Relaxed point defects in CdGa4Sb4Se (R3m)

Each is one defect in a periodic cell, named by the atoms that it adds and removes. Nearby atoms may have rearranged, and its site needn't be the most stable one. Unless it was free, the lattice is the bulk crystal's, which may come from another functional.

Se in place of one Sb atom (Cd16Ga64Sb63Se17, charge +1), relaxed in r2SCAN+rVV10:
160
Lattice="-17.2468 0 0 -8.6234 -14.9362 0 -8.6234 4.9787 17.6692" pbc="T T T"
Cd -21.536 -14.925 0.019
Cd -17.247 -14.933 0.003
Cd -23.696 -11.187 0.019
Cd -19.393 -11.196 0.008
Cd -15.101 -11.199 0.009
Cd -10.801 -11.19 0.019
Cd -21.555 -7.469 0.002
Cd -17.244 -7.479 0.011
Cd -12.937 -7.471 0.005
Cd -8.624 -7.462 0.011
Cd -19.403 -3.759 0.019
Cd -15.084 -3.757 0.021
Cd -10.771 -3.737 0.011
Cd -6.471 -3.74 0.011
Cd -4.334 0.005 0.019
Se -17.249 -12.451 1.033
Se -8.625 -12.463 0.979
Se -21.55 -12.441 1.035
Se -12.946 -12.447 1.035
Se -19.403 -8.712 1.032
Se -15.088 -8.716 1.034
Se -10.781 -8.709 1.032
Se -6.466 -8.706 1.033
Se -17.243 -4.99 1.036
Se -12.927 -4.986 1.033
Se -4.315 -4.986 1.034
Se -6.476 -1.251 1.031
Se -15.101 -1.239 0.982
Se -10.773 -1.248 1.033
Se -2.144 -1.241 0.981
Se -8.623 -4.981 1.051
Ga -25.873 -12.462 3.438
Ga -19.391 -1.237 3.439
Ga -15.106 -1.237 3.441
Ga -21.557 -12.444 3.474
Ga -17.25 -12.449 3.469
Ga -12.942 -12.446 3.474
Ga -23.717 -8.709 3.471
Ga -19.405 -8.713 3.467
Ga -15.091 -8.714 3.469
Ga -10.782 -8.71 3.47
Ga -21.561 -4.978 3.472
Ga -17.245 -4.984 3.475
Ga -12.933 -4.982 3.472
Ga -8.623 -4.978 3.49
Ga -10.779 -1.244 3.471
Ga -6.475 -1.246 3.469
Sb -23.718 -13.69 4.314
Sb -19.404 -13.692 4.326
Sb -15.097 -13.693 4.325
Sb -10.779 -13.691 4.314
Sb -21.561 -9.952 4.325
Sb -17.249 -9.957 4.319
Sb -12.935 -9.955 4.325
Sb -8.626 -9.967 4.305
Sb -19.406 -6.224 4.324
Sb -15.087 -6.225 4.326
Sb -10.782 -6.224 4.34
Sb -6.463 -6.223 4.339
Sb -17.249 -2.486 4.314
Sb -12.947 -2.484 4.305
Sb -8.627 -2.484 4.342
Sb -4.306 -2.478 4.305
Ga -25.87 -9.964 6.961
Ga -21.561 -9.957 6.976
Ga -17.248 -9.959 6.969
Ga -12.933 -9.959 6.975
Ga -23.71 -6.226 6.991
Ga -19.407 -6.222 6.975
Ga -15.088 -6.226 6.975
Ga -10.783 -6.228 6.993
Ga -21.556 -2.486 6.961
Ga -17.249 -2.489 6.97
Ga -12.943 -2.49 6.96
Ga -8.627 -2.488 6.995
Ga -19.403 1.244 6.97
Ga -15.094 1.242 6.97
Ga -10.78 1.24 6.976
Ga -6.47 1.241 6.975
Sb -28.024 -11.202 7.846
Sb -23.716 -11.204 7.843
Sb -19.404 -11.204 7.843
Sb -15.091 -11.203 7.842
Sb -17.249 -7.467 7.84
Sb -19.406 -3.731 7.845
Sb -15.094 -3.734 7.843
Sb -21.559 0.001 7.844
Sb -17.249 0 7.846
Sb -12.938 -0.003 7.845
Sb -25.869 -7.475 7.853
Sb -21.551 -7.473 7.87
Sb -12.943 -7.475 7.872
Sb -23.709 -3.73 7.852
Sb -10.789 -3.733 7.851
Sb -8.625 0.009 7.874
Ga -28.015 -11.203 10.493
Ga -23.717 -11.206 10.49
Ga -19.416 -11.214 10.484
Ga -15.078 -11.209 10.484
Ga -25.866 -7.474 10.502
Ga -21.556 -7.472 10.527
Ga -17.249 -7.455 10.481
Ga -12.933 -7.471 10.528
Ga -23.713 -3.734 10.502
Ga -19.409 -3.731 10.492
Ga -15.091 -3.734 10.49
Ga -10.781 -3.736 10.501
Ga -21.554 -0.004 10.492
Ga -17.247 -0.004 10.495
Ga -12.936 -0.014 10.492
Ga -8.621 0 10.53
Sb -28.022 -8.716 11.383
Sb -23.711 -8.72 11.382
Sb -19.377 -8.731 11.379
Sb -15.116 -8.725 11.378
Sb -25.87 -4.98 11.37
Sb -21.559 -4.978 11.381
Sb -17.251 -4.971 11.368
Sb -12.939 -4.977 11.38
Sb -23.708 -1.243 11.381
Sb -19.402 -1.245 11.375
Sb -15.093 -1.248 11.374
Sb -10.779 -1.247 11.383
Sb -21.549 2.488 11.368
Sb -17.242 2.485 11.375
Sb -12.941 2.479 11.365
Sb -8.621 2.519 11.38
Ga -28.034 -8.704 14.027
Ga -23.7 -8.708 14.027
Ga -19.397 -8.716 14.028
Ga -15.107 -8.719 14.028
Ga -25.871 -4.977 14.015
Ga -21.568 -4.992 14.024
Ga -17.253 -4.96 14.015
Ga -12.938 -4.995 14.025
Ga -23.724 -1.239 14.025
Ga -19.406 -1.245 14.024
Ga -15.088 -1.248 14.023
Ga -10.763 -1.24 14.028
Ga -21.539 2.486 14.016
Ga -17.241 2.489 14.024
Ga -12.944 2.473 14.012
Ga -8.615 2.51 14.032
Sb -30.203 -9.97 14.92
Sb -25.867 -9.958 14.907
Sb -21.536 -9.984 14.92
Se -17.25 -9.961 14.873
Sb -28.025 -6.218 14.908
Sb -23.721 -6.223 14.909
Sb -19.382 -6.228 14.921
Sb -15.123 -6.23 14.921
Sb -25.866 -2.491 14.911
Sb -21.559 -2.488 14.909
Sb -17.246 -2.479 14.911
Sb -12.932 -2.49 14.905
Sb -19.393 1.244 14.911
Sb -15.091 1.24 14.912
Sb -23.701 1.272 14.921
Sb -10.776 1.274 14.921
Cd -17.247 -9.96 17.629

Sb in place of one Ga atom (Cd16Ga63Sb65Se16, charge +2), relaxed in r2SCAN+rVV10:
160
Lattice="-17.2468 0 0 -8.6234 -14.9362 0 -8.6234 4.9787 17.6692" pbc="T T T"
Cd -10.769 -11.2 0.007
Cd -6.471 -11.199 0.007
Cd -12.913 -7.46 0.014
Cd -8.62 -7.466 0.006
Cd -4.328 -7.459 0.016
Cd -19.407 -3.734 0.011
Cd -15.078 -3.734 0.006
Cd -10.772 -3.739 0.006
Cd -6.468 -3.739 0.006
Cd -17.242 -0.002 0.004
Cd -12.928 -0.011 0.009
Cd -8.62 -0.024 0.015
Cd -4.308 -0.011 0.012
Cd -19.396 -11.2 0.091
Cd -15.093 -11.206 0.09
Cd -17.244 -7.475 0.089
Se -21.563 -12.454 1.023
Se -17.246 -12.465 1.03
Se -12.924 -12.455 1.025
Se -8.621 -12.451 1.022
Se -19.413 -8.708 1.032
Se -15.078 -8.711 1.027
Se -10.774 -8.717 1.024
Se -6.469 -8.717 1.026
Se -17.242 -4.973 1.024
Se -12.93 -4.98 1.026
Se -8.62 -4.982 1.027
Se -4.31 -4.979 1.027
Se -10.777 -1.251 1.027
Se -6.462 -1.252 1.025
Se -15.088 -1.248 1.02
Se -2.15 -1.249 1.023
Ga -17.249 -12.45 3.481
Ga -25.872 -12.448 3.46
Ga -21.562 -12.448 3.467
Ga -12.933 -12.447 3.468
Ga -23.717 -8.713 3.464
Ga -19.405 -8.71 3.483
Ga -15.089 -8.709 3.478
Ga -10.78 -8.712 3.461
Ga -21.56 -4.977 3.465
Ga -17.247 -4.975 3.468
Ga -12.936 -4.977 3.463
Ga -8.624 -4.979 3.462
Ga -19.4 -1.243 3.46
Ga -15.094 -1.243 3.457
Ga -10.782 -1.245 3.464
Ga -6.469 -1.246 3.462
Sb -23.718 -13.691 4.315
Sb -19.408 -13.692 4.32
Sb -15.088 -13.692 4.319
Sb -10.778 -13.691 4.317
Sb -21.563 -9.958 4.319
Sb -17.246 -9.956 4.323
Sb -12.933 -9.956 4.319
Sb -8.625 -9.958 4.314
Sb -19.403 -6.216 4.32
Sb -15.091 -6.217 4.32
Sb -10.781 -6.222 4.315
Sb -6.468 -6.222 4.315
Sb -17.247 -2.485 4.317
Sb -12.939 -2.487 4.315
Sb -8.625 -2.488 4.315
Sb -4.31 -2.485 4.314
Ga -25.87 -9.969 6.963
Ga -21.558 -9.964 6.969
Ga -17.244 -9.959 6.975
Ga -12.933 -9.963 6.97
Ga -23.707 -6.229 6.963
Ga -19.395 -6.221 6.97
Ga -15.094 -6.22 6.97
Ga -10.786 -6.229 6.963
Ga -21.55 -2.484 6.963
Ga -17.249 -2.486 6.965
Ga -12.945 -2.484 6.964
Ga -8.625 -2.483 6.963
Ga -19.401 1.243 6.964
Ga -15.098 1.243 6.962
Ga -10.785 1.245 6.97
Ga -6.463 1.245 6.97
Sb -28.025 -11.205 7.843
Sb -23.714 -11.205 7.839
Sb -19.402 -11.203 7.846
Sb -15.088 -11.202 7.846
Sb -25.87 -7.469 7.831
Sb -21.552 -7.47 7.838
Sb -17.243 -7.468 7.847
Sb -12.938 -7.47 7.841
Sb -23.713 -3.734 7.829
Sb -19.401 -3.732 7.842
Sb -15.095 -3.731 7.841
Sb -10.781 -3.734 7.831
Sb -21.556 0.002 7.843
Sb -17.249 0.001 7.843
Sb -12.941 0.004 7.839
Sb -8.624 0.004 7.84
Ga -28.022 -11.226 10.486
Ga -23.715 -11.226 10.481
Ga -19.401 -11.204 10.491
Ga -15.085 -11.204 10.491
Ga -25.867 -7.55 10.476
Ga -21.535 -7.481 10.48
Ga -17.242 -7.469 10.492
Ga -12.947 -7.479 10.483
Ga -23.643 -3.697 10.474
Ga -19.384 -3.724 10.485
Ga -15.112 -3.724 10.483
Ga -10.848 -3.693 10.477
Ga -21.537 0.009 10.486
Ga -17.248 -0.001 10.488
Ga -12.958 0.012 10.481
Ga -8.62 0.018 10.481
Sb -25.869 -4.979 11.193
Sb -23.69 -8.73 11.346
Sb -10.785 -1.216 11.346
Sb -28.041 -8.729 11.353
Sb -19.39 -8.718 11.37
Sb -15.093 -8.717 11.37
Sb -21.533 -4.99 11.352
Sb -17.246 -4.983 11.374
Sb -12.959 -4.986 11.35
Sb -23.709 -1.222 11.35
Sb -19.398 -1.244 11.374
Sb -15.096 -1.243 11.37
Sb -21.558 2.491 11.375
Sb -17.244 2.484 11.372
Sb -12.931 2.492 11.371
Sb -8.62 2.497 11.368
Ga -28.008 -8.794 13.984
Ga -23.713 -8.806 13.977
Ga -19.389 -8.716 14.011
Ga -15.086 -8.714 14.012
Sb -25.859 -4.97 14.03
Ga -17.24 -4.964 14.018
Ga -21.488 -4.942 13.983
Ga -12.993 -4.936 13.981
Ga -23.645 -1.209 13.981
Ga -19.388 -1.241 14.016
Ga -15.108 -1.238 14.012
Ga -10.86 -1.211 13.976
Ga -21.539 2.483 14.019
Ga -17.243 2.462 14.014
Ga -12.946 2.477 14.015
Ga -8.619 2.495 14.01
Sb -30.184 -9.958 14.909
Sb -25.862 -9.986 14.915
Sb -21.534 -9.964 14.911
Sb -17.237 -9.957 14.904
Sb -19.382 -6.233 14.906
Sb -15.092 -6.23 14.908
Sb -21.545 -2.484 14.914
Sb -17.246 -2.487 14.911
Sb -12.956 -2.481 14.916
Sb -19.397 1.239 14.912
Sb -15.089 1.24 14.91
Sb -23.711 1.262 14.907
Sb -10.771 1.259 14.91
Sb -28.166 -6.311 14.961
Sb -23.552 -6.33 14.961
Sb -25.879 -2.296 14.96

Ga in place of one Cd atom (Cd15Ga65Sb64Se16, charge +1), relaxed in r2SCAN+rVV10:
160
Lattice="-17.2468 0 0 -8.6234 -14.9362 0 -8.6234 4.9787 17.6692" pbc="T T T"
Cd -19.397 -11.193 0
Cd -15.105 -11.198 -0.001
Cd -17.245 -7.474 0
Cd -12.93 -7.465 0.006
Cd -8.627 -7.47 0.004
Cd -4.317 -7.459 0.005
Cd -10.778 -3.733 0.005
Cd -6.466 -3.74 0.005
Ga -17.251 0.003 0.021
Cd -8.628 -0.008 0.005
Se -8.627 -12.614 0.956
Se -17.253 -12.454 1.033
Se -12.945 -12.451 1.036
Se -21.562 -12.441 1.037
Se -19.408 -8.707 1.031
Se -15.087 -8.712 1.033
Se -10.775 -8.744 1.022
Se -6.476 -8.736 1.023
Se -17.242 -4.98 1.038
Se -12.953 -4.961 1.025
Se -8.625 -4.982 1.037
Se -4.288 -4.957 1.025
Se -15.239 -1.158 0.959
Se -10.811 -1.239 1.024
Se -6.447 -1.244 1.023
Se -2.014 -1.161 0.958
Ga -25.873 -12.492 3.449
Ga -21.554 -12.435 3.475
Ga -17.255 -12.444 3.469
Ga -12.953 -12.443 3.474
Ga -23.716 -8.712 3.46
Ga -19.406 -8.709 3.467
Ga -15.096 -8.714 3.469
Ga -10.787 -8.716 3.459
Ga -21.554 -4.979 3.462
Ga -17.244 -4.991 3.477
Ga -12.942 -4.978 3.462
Ga -8.627 -4.978 3.474
Ga -19.367 -1.222 3.452
Ga -15.133 -1.223 3.451
Ga -10.787 -1.238 3.461
Ga -6.471 -1.242 3.46
Sb -23.708 -13.684 4.328
Sb -19.407 -13.689 4.331
Sb -15.103 -13.692 4.331
Sb -10.793 -13.683 4.329
Sb -17.253 -9.954 4.326
Sb -12.94 -9.953 4.33
Sb -8.627 -9.981 4.277
Sb -21.562 -9.947 4.331
Sb -19.405 -6.222 4.332
Sb -15.087 -6.225 4.332
Sb -10.788 -6.225 4.317
Sb -6.464 -6.221 4.319
Sb -17.25 -2.499 4.332
Sb -12.961 -2.475 4.282
Sb -8.63 -2.48 4.318
Sb -4.292 -2.474 4.28
Ga -25.875 -9.972 6.944
Ga -21.55 -2.479 6.946
Ga -12.951 -2.482 6.948
Ga -21.558 -9.958 6.983
Ga -17.251 -9.957 6.979
Ga -12.942 -9.961 6.983
Ga -23.711 -6.225 6.974
Ga -19.401 -6.226 6.984
Ga -15.092 -6.228 6.984
Ga -10.789 -6.228 6.972
Ga -17.251 -2.49 6.987
Ga -8.628 -2.481 6.973
Ga -19.406 1.246 6.985
Ga -15.095 1.247 6.984
Ga -10.782 1.247 6.982
Ga -6.474 1.247 6.983
Sb -28.027 -11.198 7.848
Sb -23.72 -11.197 7.846
Sb -25.873 -7.477 7.828
Sb -23.71 -3.726 7.829
Sb -19.41 -3.732 7.846
Sb -15.092 -3.733 7.847
Sb -10.791 -3.729 7.829
Sb -21.562 0.001 7.847
Sb -12.939 0 7.846
Sb -19.403 -11.2 7.864
Sb -15.098 -11.2 7.862
Sb -21.554 -7.47 7.87
Sb -17.246 -7.471 7.865
Sb -12.941 -7.473 7.87
Sb -17.25 0.002 7.854
Sb -8.628 0.008 7.872
Ga -28.019 -11.203 10.5
Ga -23.718 -11.202 10.497
Ga -19.403 -11.207 10.515
Ga -15.091 -11.205 10.513
Ga -25.87 -7.477 10.482
Ga -21.55 -7.473 10.528
Ga -17.247 -7.474 10.516
Ga -12.943 -7.474 10.528
Ga -23.71 -3.733 10.482
Ga -19.407 -3.733 10.497
Ga -15.088 -3.733 10.499
Ga -10.783 -3.734 10.483
Ga -21.556 -0.008 10.5
Ga -17.247 -0.002 10.505
Ga -12.937 -0.01 10.498
Ga -8.623 0.007 10.53
Sb -25.87 -4.981 11.35
Sb -28.023 -8.715 11.377
Sb -23.717 -8.714 11.376
Sb -19.389 -8.725 11.413
Sb -15.105 -8.723 11.414
Sb -21.559 -4.974 11.376
Sb -17.248 -4.976 11.369
Sb -12.936 -4.975 11.377
Sb -23.711 -1.247 11.378
Sb -19.401 -1.246 11.376
Sb -15.092 -1.245 11.376
Sb -10.782 -1.248 11.377
Sb -21.553 2.486 11.371
Sb -17.244 2.489 11.376
Sb -12.94 2.484 11.369
Sb -8.623 2.507 11.415
Ga -28.016 -8.707 14.024
Ga -23.73 -8.708 14.024
Ga -25.872 -4.979 14.008
Ga -21.572 -4.968 14.024
Ga -17.247 -4.964 14.017
Ga -12.927 -4.971 14.025
Ga -23.713 -1.258 14.025
Ga -10.781 -1.259 14.025
Ga -19.4 -1.245 14.024
Ga -15.091 -1.245 14.023
Ga -21.542 2.479 14.019
Ga -17.244 2.487 14.024
Ga -12.947 2.478 14.016
Ga -19.424 -8.702 14.075
Ga -15.071 -8.705 14.075
Ga -8.62 2.466 14.077
Sb -30.164 -9.969 14.902
Sb -25.872 -9.962 14.909
Sb -21.577 -9.968 14.897
Sb -28.024 -6.219 14.904
Sb -23.72 -6.219 14.902
Sb -19.405 -6.203 14.899
Sb -15.093 -6.205 14.898
Sb -25.871 -2.493 14.904
Sb -21.554 -2.484 14.911
Sb -17.246 -2.482 14.909
Sb -12.94 -2.486 14.91
Sb -23.694 1.236 14.904
Sb -19.393 1.241 14.91
Sb -15.094 1.241 14.909
Sb -10.793 1.235 14.9
Sb -17.249 -9.957 15.012
Cd -30.197 -9.927 17.658
Cd -21.554 -9.94 17.654
Cd -32.329 -6.239 17.655
Cd -19.427 -6.249 17.656
Cd -27.993 1.247 17.657
Cd -23.735 1.248 17.66

One interstitial Cd atom (Cd17Ga64Sb64Se16, charge +2), relaxed in r2SCAN+rVV10:
161
Lattice="-17.2468 0 0 -8.6234 -14.9362 0 -8.6234 4.9787 17.6692" pbc="T T T"
Cd -23.705 -11.199 0.022
Cd -19.402 -11.203 0.017
Cd -15.099 -11.199 0.024
Cd -21.557 -7.478 0.021
Cd -17.245 -7.477 0.025
Cd -12.933 -7.47 0.027
Cd -8.621 -7.47 0.024
Cd -10.776 -3.736 0.023
Cd -12.926 0.004 0.024
Cd -8.631 0.004 0.023
Cd -10.779 -11.202 0.069
Cd -19.4 -3.727 0.076
Cd -15.084 -3.739 0.077
Cd -6.468 -3.737 0.069
Cd -17.253 -0.006 0.079
Cd -4.31 -0.003 0.076
Se -21.557 -12.448 1.039
Se -17.249 -12.449 1.039
Se -12.942 -12.445 1.042
Se -8.617 -12.448 1.04
Se -19.402 -8.716 1.037
Se -15.088 -8.713 1.037
Se -10.778 -8.709 1.048
Se -6.468 -8.714 1.036
Se -17.247 -4.987 1.044
Se -8.628 -4.986 1.049
Se -4.308 -4.988 1.041
Se -10.779 -1.251 1.037
Se -15.086 -1.243 1.043
Se -6.475 -1.243 1.042
Se -12.924 -4.988 1.052
Se -2.159 -1.245 1.057
Ga -25.874 -12.445 3.481
Ga -21.563 -12.446 3.474
Ga -17.251 -12.448 3.474
Ga -12.938 -12.443 3.483
Ga -23.72 -8.709 3.472
Ga -19.407 -8.709 3.472
Ga -15.089 -8.709 3.472
Ga -10.782 -8.708 3.486
Ga -21.563 -4.98 3.481
Ga -17.247 -4.98 3.486
Ga -12.936 -4.98 3.489
Ga -8.628 -4.98 3.487
Ga -19.406 -1.242 3.5
Ga -15.093 -1.243 3.485
Ga -10.782 -1.249 3.472
Ga -6.475 -1.243 3.483
Sb -23.717 -13.688 4.331
Sb -19.406 -13.695 4.321
Sb -15.094 -13.687 4.331
Sb -10.783 -13.685 4.335
Sb -21.564 -9.953 4.32
Sb -17.247 -9.953 4.317
Sb -12.938 -9.953 4.332
Sb -8.625 -9.954 4.33
Sb -19.406 -6.221 4.332
Sb -15.092 -6.223 4.334
Sb -10.782 -6.221 4.342
Sb -6.472 -6.223 4.331
Sb -17.247 -2.489 4.335
Sb -12.936 -2.488 4.332
Sb -8.628 -2.489 4.333
Sb -4.319 -2.488 4.331
Ga -25.877 -9.953 6.977
Ga -12.934 -9.956 6.98
Ga -21.585 -9.939 6.967
Ga -17.222 -9.941 6.962
Ga -23.725 -6.221 6.978
Ga -19.403 -6.218 6.98
Ga -15.09 -6.221 6.98
Ga -10.782 -6.222 6.985
Ga -21.562 -2.492 6.979
Ga -17.246 -2.492 6.983
Ga -12.938 -2.496 6.978
Ga -8.627 -2.5 6.98
Ga -19.403 1.25 6.983
Ga -15.096 1.244 6.979
Ga -10.779 1.208 6.968
Ga -6.459 1.242 6.978
Sb -19.403 -11.204 7.761
Sb -28.027 -11.198 7.858
Sb -23.721 -11.201 7.851
Sb -15.088 -11.205 7.853
Sb -25.875 -7.466 7.857
Sb -21.563 -7.458 7.852
Sb -17.248 -7.462 7.855
Sb -12.938 -7.467 7.856
Sb -23.717 -3.735 7.854
Sb -19.405 -3.731 7.854
Sb -15.091 -3.735 7.857
Sb -10.783 -3.734 7.858
Sb -21.554 -0.002 7.856
Sb -17.25 0 7.854
Sb -12.942 -0.004 7.855
Sb -8.615 -0.006 7.851
Ga -19.406 -11.197 10.374
Ga -28.024 -11.195 10.503
Ga -23.75 -11.175 10.492
Ga -15.054 -11.184 10.496
Ga -25.892 -7.457 10.5
Ga -12.925 -7.458 10.498
Ga -21.605 -7.444 10.493
Ga -17.212 -7.45 10.497
Ga -10.783 -3.753 10.5
Ga -23.724 -3.739 10.497
Ga -19.405 -3.734 10.498
Ga -15.085 -3.735 10.5
Ga -21.552 -0.008 10.5
Ga -17.251 -0.003 10.5
Ga -12.93 -0.041 10.497
Ga -8.624 -0.05 10.493
Sb -28.031 -8.712 11.389
Sb -23.735 -8.7 11.377
Sb -19.411 -8.665 11.36
Sb -15.078 -8.707 11.377
Sb -25.872 -4.975 11.389
Sb -21.562 -4.966 11.383
Sb -17.246 -4.968 11.38
Sb -12.939 -4.977 11.389
Sb -23.703 -1.252 11.383
Sb -10.777 -1.263 11.377
Sb -19.4 -1.249 11.384
Sb -15.096 -1.246 11.381
Sb -21.546 2.481 11.381
Sb -17.251 2.486 11.381
Sb -12.972 2.472 11.361
Sb -8.584 2.462 11.36
Cd -10.755 3.72 13.198
Ga -28.033 -8.706 14.034
Ga -23.763 -8.681 14.011
Ga -15.05 -8.689 14.011
Ga -25.882 -4.983 14.033
Ga -21.588 -4.963 14.025
Ga -17.219 -4.959 14.02
Ga -12.932 -4.985 14.034
Ga -23.709 -1.289 14.024
Ga -15.083 -1.278 14.023
Ga -10.774 -1.294 14.009
Ga -19.395 -1.242 14.03
Ga -21.522 2.504 14.023
Ga -17.267 2.511 14.024
Ga -19.412 -8.57 14.096
Ga -13.059 2.427 14.098
Ga -8.473 2.411 14.104
Sb -30.179 -9.957 14.925
Sb -25.879 -9.95 14.924
Sb -28.03 -6.223 14.92
Sb -23.722 -6.212 14.926
Sb -15.09 -6.219 14.922
Sb -25.866 -2.497 14.925
Sb -21.542 -2.486 14.928
Sb -17.246 -2.482 14.925
Sb -12.93 -2.496 14.922
Sb -19.391 1.241 14.924
Sb -21.609 -9.925 14.959
Sb -17.202 -9.932 14.962
Sb -19.403 -6.116 14.963
Sb -23.605 1.176 14.971
Sb -15.174 1.194 14.964
Sb -10.769 1.192 14.958

One Cd vacancy (Cd15Ga64Sb64Se16, charge -2), relaxed in r2SCAN+rVV10:
159
Lattice="-17.2468 0 0 -8.6234 -14.9362 0 -8.6234 4.9787 17.6692" pbc="T T T"
Cd -10.655 -11.272 0.043
Cd -6.585 -11.275 0.041
Cd -19.425 -11.217 0.004
Cd -15.062 -11.217 0.006
Cd -12.927 -7.463 0
Cd -8.621 -7.479 0.001
Cd -4.317 -7.466 0
Cd -17.244 -7.438 0.004
Cd -10.786 -3.731 0.001
Cd -6.459 -3.732 0
Cd -15.09 -3.592 0.042
Cd -2.156 -3.598 0.037
Cd -13.045 -0.069 0.042
Cd -4.193 -0.07 0.039
Cd -8.619 -0.008 0
Se -8.62 -12.676 0.961
Se -21.576 -12.46 1.012
Se -12.912 -12.461 1.012
Se -17.245 -12.447 1.022
Se -19.399 -8.715 1.021
Se -15.091 -8.714 1.021
Se -10.778 -8.734 1.019
Se -6.466 -8.736 1.019
Se -17.246 -4.954 1.01
Se -12.952 -4.969 1.018
Se -8.622 -4.982 1.026
Se -4.295 -4.972 1.017
Se -10.791 -1.239 1.021
Se -6.45 -1.239 1.019
Se -15.277 -1.13 0.963
Se -1.966 -1.137 0.96
Ga -25.869 -12.438 3.335
Ga -19.412 -1.247 3.335
Ga -15.087 -1.242 3.338
Ga -21.58 -12.458 3.443
Ga -12.911 -12.46 3.444
Ga -17.248 -4.95 3.442
Ga -17.247 -12.451 3.462
Ga -23.72 -8.712 3.454
Ga -19.409 -8.705 3.459
Ga -15.087 -8.705 3.46
Ga -10.775 -8.712 3.454
Ga -21.564 -4.972 3.453
Ga -12.934 -4.969 3.454
Ga -8.625 -4.979 3.465
Ga -10.783 -1.247 3.457
Ga -6.467 -1.249 3.455
Sb -23.738 -13.7 4.282
Sb -19.41 -13.687 4.315
Sb -15.083 -13.688 4.314
Sb -10.751 -13.705 4.281
Sb -21.561 -9.962 4.313
Sb -17.248 -9.953 4.315
Sb -12.935 -9.962 4.313
Sb -8.623 -9.971 4.299
Sb -19.4 -6.212 4.314
Sb -15.097 -6.211 4.314
Sb -10.784 -6.222 4.32
Sb -6.466 -6.223 4.321
Sb -17.25 -2.456 4.279
Sb -12.951 -2.475 4.3
Sb -8.625 -2.485 4.322
Sb -4.301 -2.48 4.301
Ga -17.248 -2.482 6.926
Ga -19.403 1.243 6.928
Ga -15.097 1.242 6.928
Ga -25.871 -9.964 6.951
Ga -21.557 -9.961 6.967
Ga -17.246 -9.958 6.968
Ga -12.937 -9.959 6.966
Ga -23.71 -6.226 6.974
Ga -19.399 -6.221 6.968
Ga -15.095 -6.222 6.967
Ga -10.783 -6.225 6.974
Ga -21.556 -2.486 6.953
Ga -12.941 -2.486 6.952
Ga -8.624 -2.486 6.976
Ga -10.781 1.248 6.968
Ga -6.467 1.247 6.967
Sb -28.026 -11.208 7.844
Sb -23.716 -11.209 7.842
Sb -25.87 -7.473 7.848
Sb -19.398 -3.726 7.843
Sb -15.099 -3.727 7.842
Sb -10.786 -3.73 7.849
Sb -21.554 0.003 7.845
Sb -17.25 0.003 7.837
Sb -12.943 0.004 7.843
Sb -19.4 -11.2 7.858
Sb -15.091 -11.201 7.858
Sb -21.55 -7.471 7.862
Sb -17.247 -7.469 7.857
Sb -12.943 -7.469 7.86
Sb -23.71 -3.731 7.852
Sb -8.625 0.008 7.863
Ga -28.034 -11.205 10.497
Ga -23.712 -11.206 10.496
Ga -19.392 -11.197 10.514
Ga -15.103 -11.196 10.514
Ga -25.87 -7.476 10.505
Ga -21.534 -7.483 10.523
Ga -17.246 -7.482 10.514
Ga -12.96 -7.481 10.52
Ga -23.706 -3.73 10.509
Ga -19.397 -3.735 10.497
Ga -15.098 -3.737 10.496
Ga -10.786 -3.73 10.505
Ga -21.561 0.008 10.499
Ga -17.249 -0.001 10.49
Ga -12.937 0.005 10.497
Ga -8.626 0.028 10.523
Sb -28.032 -8.713 11.381
Sb -23.708 -8.715 11.382
Sb -19.386 -8.722 11.427
Sb -15.105 -8.721 11.427
Sb -25.869 -4.978 11.374
Sb -21.551 -4.983 11.384
Sb -17.247 -4.984 11.385
Sb -12.94 -4.981 11.383
Sb -23.717 -1.236 11.383
Sb -19.405 -1.243 11.378
Sb -15.092 -1.244 11.376
Sb -10.78 -1.238 11.383
Sb -21.565 2.495 11.388
Sb -17.249 2.49 11.376
Sb -12.931 2.493 11.384
Sb -8.623 2.509 11.428
Ga -28.049 -8.722 14.038
Ga -23.686 -8.726 14.039
Ga -25.866 -4.974 14.031
Ga -21.527 -4.995 14.042
Ga -17.246 -5.005 14.045
Ga -12.959 -4.991 14.04
Ga -23.712 -1.213 14.041
Ga -19.399 -1.242 14.034
Ga -15.096 -1.243 14.032
Ga -10.78 -1.214 14.04
Ga -21.581 2.506 14.047
Ga -17.249 2.488 14.033
Ga -12.917 2.499 14.043
Ga -19.274 -8.793 14.098
Ga -15.211 -8.784 14.096
Ga -8.624 2.64 14.098
Sb -21.525 -9.95 14.926
Sb -30.208 -9.941 14.928
Sb -25.869 -9.95 14.901
Sb -19.39 -6.26 14.929
Sb -15.093 -6.254 14.926
Sb -28.027 -6.22 14.902
Sb -23.706 -6.224 14.903
Sb -25.869 -2.478 14.903
Sb -21.561 -2.49 14.901
Sb -17.247 -2.499 14.903
Sb -12.933 -2.487 14.902
Sb -23.738 1.27 14.93
Sb -19.412 1.252 14.902
Sb -15.086 1.25 14.902
Sb -10.755 1.269 14.924
Sb -17.239 -9.952 15.306
